Relaxed structures: In0.375Al0.5Ga0.125N/In0.0625Al0.9375N on GaN(0001)

Each layer is strained to the substrate's lattice, and an alloy is one quasirandom cell.

A superlattice of the two layers (Al34Ga2In12N48), relaxed in r2SCAN:
96
Lattice="6.364 0 0 -3.182 5.5114 0 0 0 31.1064" pbc="T T T"
N 1.612 0.803 0.618
N 4.753 0.803 0.618
N 0 3.831 0.738
N 3.182 3.825 0.7
Al -1.593 4.64 1.329
Al 1.593 4.64 1.329
In 0 1.829 1.421
In 3.182 1.848 1.462
N -1.595 4.809 3.214
N 1.595 4.809 3.214
N 0 1.729 3.586
N 3.182 1.731 3.608
Al 1.588 0.919 4.133
Al 4.776 0.919 4.133
In 0 3.765 4.067
In 3.182 3.77 4.086
N 1.59 0.903 6.07
N 4.774 0.903 6.07
N 0 3.715 6.198
N 3.182 3.715 6.21
Al 0 1.858 6.644
Al 3.182 1.855 6.645
Al -1.589 4.599 6.745
Al 1.589 4.599 6.745
N 0 1.976 8.511
N 3.182 1.972 8.513
N -1.588 4.504 8.621
N 1.588 4.504 8.621
In 1.589 0.945 9.33
In 4.775 0.945 9.33
Ga 0 3.692 9.325
Ga 3.182 3.694 9.31
N 3.182 3.815 11.333
N 1.587 0.805 11.413
N 4.777 0.805 11.413
N 0 3.802 11.355
Al -1.594 4.601 11.999
Al 1.594 4.601 11.999
In 0 1.853 12.206
In 3.182 1.87 12.165
N -1.601 4.723 13.905
N 1.601 4.723 13.905
N 3.182 1.698 14.293
N 0 1.675 14.364
Al 1.615 0.846 14.813
Al 4.749 0.846 14.813
In 0 3.728 14.815
In 3.182 3.716 14.855
N 1.722 0.752 16.719
N 4.642 0.752 16.719
N 0 3.771 16.941
N 3.182 3.628 17.009
In 0 1.739 17.421
Al 3.182 1.737 17.421
Al -1.58 4.56 17.512
Al 1.58 4.56 17.512
N 3.182 1.781 19.343
N -1.589 4.576 19.399
N 1.589 4.576 19.399
N 0 1.8 19.552
Al 3.182 3.636 19.934
Al 1.604 0.885 20.01
Al 4.76 0.885 20.01
Al 0 3.659 19.994
N 3.182 3.648 21.825
N 1.602 0.898 21.884
N 4.762 0.898 21.884
N 0 3.664 21.875
Al 0 1.821 22.435
Al 3.182 1.829 22.44
Al -1.599 4.57 22.427
Al 1.599 4.57 22.427
N 0 1.83 24.336
N 3.182 1.845 24.31
N -1.605 4.581 24.3
N 1.605 4.581 24.3
Al 1.611 0.902 24.872
Al 4.753 0.902 24.872
Al 0 3.694 24.862
Al 3.182 3.671 24.904
N 1.718 0.853 26.741
N 4.646 0.853 26.741
N 0 3.833 26.724
N 3.182 3.683 26.804
Al 3.182 1.839 27.382
In 0 1.855 27.395
Al -1.579 4.603 27.375
Al 1.579 4.603 27.375
N 3.182 1.866 29.292
N -1.587 4.603 29.277
N 1.587 4.603 29.277
N 0 1.873 29.509
Al 1.609 0.919 29.89
Al 4.755 0.919 29.89
Al 0 3.73 29.943
Al 3.182 3.709 29.884

A superlattice of the two layers (Al37Ga2In9N48), relaxed in r2SCAN:
96
Lattice="6.364 0 0 -3.182 5.5114 0 0 0 31.1064" pbc="T T T"
N -1.595 4.774 0.63
N 1.595 4.774 0.63
N 0 1.715 0.716
N 3.182 1.718 0.733
Al 1.589 0.936 1.388
Al 4.776 0.936 1.388
In 0 3.703 1.41
In 3.182 3.704 1.424
N 1.59 0.946 3.369
N 4.774 0.946 3.369
N 0 3.725 3.547
N 3.182 3.725 3.555
Al 0 1.877 4.001
Al 3.182 1.875 4.001
Al -1.59 4.628 4.071
Al 1.59 4.628 4.071
N 0 1.983 5.879
N 3.182 1.981 5.879
N -1.591 4.529 5.969
N 1.591 4.529 5.969
In 1.591 0.96 6.722
In 4.773 0.96 6.722
Ga 0 3.712 6.679
Ga 3.182 3.711 6.677
N 0 3.822 8.742
N 3.182 3.822 8.741
N 1.591 0.82 8.814
N 4.773 0.82 8.814
Al -1.591 4.616 9.413
Al 1.591 4.616 9.413
In 0 1.875 9.603
In 3.182 1.875 9.603
N -1.591 4.741 11.343
N 1.591 4.741 11.343
N 0 1.69 11.757
N 3.182 1.691 11.757
Al 1.591 0.866 12.273
Al 4.773 0.866 12.273
In 0 3.723 12.27
In 3.182 3.724 12.272
N 1.591 0.843 14.226
N 4.773 0.843 14.226
N 0 3.641 14.422
N 3.182 3.641 14.425
Al 0 1.767 14.854
Al 3.182 1.765 14.854
Al -1.59 4.563 14.941
Al 1.59 4.563 14.941
N 0 1.783 16.768
N 3.182 1.782 16.769
N -1.59 4.564 16.823
N 1.59 4.564 16.823
Al 1.59 0.884 17.384
Al 4.774 0.884 17.384
Al 0 3.628 17.369
Al 3.182 3.629 17.361
N 1.589 0.894 19.279
N 4.775 0.894 19.279
N 0 3.635 19.271
N 3.182 3.638 19.255
Al -1.596 4.558 19.839
Al 1.596 4.558 19.839
Al 0 1.809 19.873
Al 3.182 1.815 19.851
N 3.182 1.826 21.74
N -1.6 4.566 21.732
N 1.6 4.566 21.732
N 0 1.816 21.783
Al 1.613 0.884 22.321
Al 4.751 0.884 22.321
Al 0 3.681 22.32
Al 3.182 3.656 22.346
N 1.719 0.832 24.202
N 4.645 0.832 24.202
N 0 3.814 24.201
N 3.182 3.666 24.272
In 0 1.829 24.868
Al 3.182 1.816 24.854
Al -1.579 4.589 24.864
Al 1.579 4.589 24.864
N 3.182 1.837 26.775
N -1.588 4.594 26.794
N 1.588 4.594 26.794
N 0 1.841 26.99
Al 1.609 0.919 27.42
Al 4.755 0.919 27.42
Al 0 3.69 27.443
Al 3.182 3.67 27.39
N 1.606 0.934 29.303
N 4.758 0.934 29.303
N 0 3.688 29.345
N 3.182 3.673 29.313
Al 0 1.823 29.893
Al 3.182 1.825 29.923
Al -1.593 4.627 29.882
Al 1.593 4.627 29.882
